Relaxed surfaces of TlGaTe2 (I4/mcm)

Miller indices refer to the conventional cell with roughly a = 8.4 Å, c = 6.9 Å. A slab's termination, or an adsorbate's site, needn't be the most stable one. Unless it was free, the lattice is the bulk crystal's, which may come from another functional.

A (110) slab (6 Ga, 12 Te and 6 Tl atoms), relaxed in r2SCAN+rVV10 with the first 11 atoms held:
24
Lattice="6.8365 0 0 3.4183 5.9858 0 0 0 31.3892" pbc="T T F"
Te 6.837 2.993 12.218
Tl 1.709 0 13.186
Tl 5.127 0 13.186
Te 3.418 2.993 14.154
Te 6.837 0.968 16.179
Ga 1.709 2.993 16.179
Ga 5.127 2.993 16.179
Te 6.837 5.018 16.179
Te 3.418 2.993 18.203
Tl 1.709 0 19.172
Tl 5.127 0 19.172
Tl 1.709 0 7.469
Tl 5.127 0 7.469
Te 6.837 2.993 8.064
Te 3.418 0.952 10.105
Te 3.418 5.034 10.105
Ga 5.16 2.993 10.181
Ga 8.513 2.993 10.181
Te 6.837 2.993 19.916
Te 3.418 0.974 22.036
Ga 5.133 2.993 21.996
Ga 8.54 2.993 21.996
Te 3.418 5.012 22.036
Te 6.837 2.993 23.944
